Relaxed structures: Fm-3m Al(100) on Fm-3m LaN(100)

9 cells of Al(100) on 5 of LaN(100), with [01-1] along [01-3]; the film is strained by −0.9% and −0.9% in the plane and +1.1% along its normal. The learned potential PET-MAD placed the film on the substrate, for up to three pairs of terminations. DFT then relaxed up to 6 Å on each side of the interface, with the rest of the substrate held and the rest of the film rigid, and the same atoms of each slab alone.

The interface (Al54La45N45), relaxed in r2SCAN+rVV10:
144
Lattice="3.7406 7.4812 0 -7.4812 3.7406 0 0 0 48" pbc="T T F"
La -7.479 3.743 6.977
La -3.738 3.743 6.977
La 0.002 3.743 6.977
La -3.738 7.483 6.977
La 0.002 7.484 6.977
N -1.877 1.858 7.07
N -5.617 5.598 7.07
N -1.877 5.598 7.07
N 1.864 5.598 7.07
N -1.877 9.339 7.07
N -0.004 0.003 9.422
N -3.744 3.743 9.422
N -0.004 3.743 9.422
N -3.744 7.484 9.422
N -0.004 7.484 9.422
La -1.868 1.871 9.503
La -5.608 5.611 9.503
La -1.868 5.611 9.503
La 1.873 5.611 9.503
La -1.868 9.352 9.503
La 0 0 12.098
N -1.87 1.87 12.098
La -3.741 3.741 12.098
La 0 3.741 12.098
N -5.611 5.611 12.098
N -1.87 5.611 12.098
N 1.87 5.611 12.098
La -3.741 7.481 12.098
La 0 7.481 12.098
N -1.87 9.351 12.098
N 0 0 14.743
La -1.87 1.87 14.743
N -3.741 3.741 14.743
N 0 3.741 14.743
La -5.611 5.611 14.743
La -1.87 5.611 14.743
La 1.87 5.611 14.743
N -3.741 7.481 14.743
N 0 7.481 14.743
La -1.87 9.351 14.743
La 0 0 17.388
N -1.87 1.87 17.388
La -3.741 3.741 17.388
La 0 3.741 17.388
N -5.611 5.611 17.388
N -1.87 5.611 17.388
N 1.87 5.611 17.388
La -3.741 7.481 17.388
La 0 7.481 17.388
N -1.87 9.351 17.388
N 0 0 20.033
La -1.87 1.87 20.033
N -3.741 3.741 20.033
N 0 3.741 20.033
La -5.611 5.611 20.033
La -1.87 5.611 20.033
La 1.87 5.611 20.033
N -3.741 7.481 20.033
N 0 7.481 20.033
La -1.87 9.351 20.033
La 0 0 22.678
N -1.87 1.87 22.678
La -3.741 3.741 22.678
La 0 3.741 22.678
N -5.611 5.611 22.678
N -1.87 5.611 22.678
N 1.87 5.611 22.678
La -3.741 7.481 22.678
La 0 7.481 22.678
N -1.87 9.351 22.678
La -1.861 1.85 25.32
N -0.002 3.742 25.304
La -5.591 5.62 25.32
La -1.889 5.6 25.32
La 1.861 5.63 25.32
La -1.87 9.351 25.254
N -0.017 0.014 25.398
N -3.73 3.757 25.396
N -3.755 7.468 25.397
N 0.014 7.471 25.399
N -1.872 9.353 27.641
La -0.001 3.74 27.79
N -1.817 1.844 27.894
La -3.848 3.688 27.93
N -1.896 5.556 27.891
N 1.814 5.639 27.893
N -5.585 5.666 27.892
La -3.635 7.533 27.931
La -0.052 7.585 27.933
La -3.689 11.118 27.934
Al -1.651 1.917 29.779
Al -1.839 5.384 29.777
Al 1.646 5.564 29.778
Al -5.64 5.838 29.778
Al -0.002 3.739 31.022
Al -3.783 2.458 31.129
Al -6.206 3.712 31.131
Al -1.287 7.511 31.131
Al -3.709 8.763 31.131
Al 0.69 1.889 32.95
Al -1.857 3.045 32.945
Al 1.847 4.436 32.947
Al -0.701 5.59 32.947
Al -4.294 4.38 32.993
Al -3.198 6.842 32.994
Al 3.096 6.934 32.992
Al 0.634 8.028 32.992
Al -1.876 9.352 33.127
Al -1.249 1.256 34.986
Al -3.73 2.503 35.016
Al -0.006 3.74 35.007
Al -6.25 3.756 35.017
Al -2.489 4.983 34.986
Al -5.003 6.238 34.987
Al 1.237 6.224 34.986
Al -1.242 7.465 35.017
Al -3.762 8.718 35.016
Al 0.618 1.87 36.972
Al -1.876 3.117 36.972
Al -4.369 4.364 36.972
Al 1.865 4.364 36.972
Al -0.629 5.61 36.972
Al -3.123 6.857 36.972
Al 3.112 6.857 36.972
Al 0.618 8.104 36.972
Al -1.876 9.351 36.972
Al -1.253 1.247 39
Al -3.747 2.494 39
Al -6.24 3.741 39
Al -0.006 3.741 39
Al -2.5 4.987 39
Al -4.994 6.234 39
Al 1.241 6.234 39
Al -1.253 7.481 39
Al -3.747 8.728 39
Al 0.619 1.869 41.043
Al -1.875 3.115 41.043
Al -4.369 4.362 41.043
Al 1.866 4.362 41.043
Al -0.628 5.609 41.043
Al -3.122 6.856 41.043
Al 3.112 6.856 41.043
Al 0.619 8.103 41.043
Al -1.875 9.35 41.043

The strained slab of Fm-3m Al(100) alone (Al54), relaxed in r2SCAN+rVV10:
54
Lattice="3.7406 7.4812 0 -7.4812 3.7406 0 0 0 24" pbc="T T F"
Al -1.253 1.247 7.115
Al -3.747 2.494 7.115
Al -6.241 3.74 7.115
Al -0.006 3.74 7.115
Al -2.5 4.987 7.115
Al -4.994 6.234 7.115
Al 1.24 6.234 7.115
Al -1.253 7.481 7.115
Al -3.747 8.728 7.115
Al 0.617 1.87 9.079
Al -1.877 3.117 9.079
Al -4.37 4.364 9.079
Al 1.864 4.364 9.079
Al -0.63 5.611 9.079
Al -3.124 6.858 9.079
Al 3.111 6.858 9.079
Al 0.617 8.105 9.079
Al -1.877 9.351 9.079
Al -1.253 1.247 10.993
Al -3.747 2.494 10.993
Al -6.241 3.741 10.993
Al -0.007 3.741 10.993
Al -2.5 4.987 10.993
Al -4.994 6.234 10.993
Al 1.24 6.234 10.993
Al -1.253 7.481 10.993
Al -3.747 8.728 10.993
Al 0.616 1.87 13.015
Al -1.877 3.117 13.015
Al -4.371 4.364 13.015
Al 1.863 4.364 13.015
Al -0.63 5.611 13.015
Al -3.124 6.858 13.015
Al 3.11 6.858 13.015
Al 0.617 8.105 13.015
Al -1.877 9.351 13.015
Al -1.254 1.247 15.043
Al -3.748 2.494 15.043
Al -6.242 3.741 15.043
Al -0.008 3.741 15.043
Al -2.501 4.988 15.043
Al -4.995 6.235 15.043
Al 1.239 6.235 15.043
Al -1.255 7.482 15.043
Al -3.748 8.728 15.043
Al 0.617 1.869 17.087
Al -1.877 3.116 17.087
Al -4.37 4.363 17.087
Al 1.864 4.363 17.087
Al -0.63 5.61 17.087
Al -3.123 6.856 17.087
Al 3.111 6.856 17.087
Al 0.617 8.103 17.087
Al -1.877 9.35 17.087
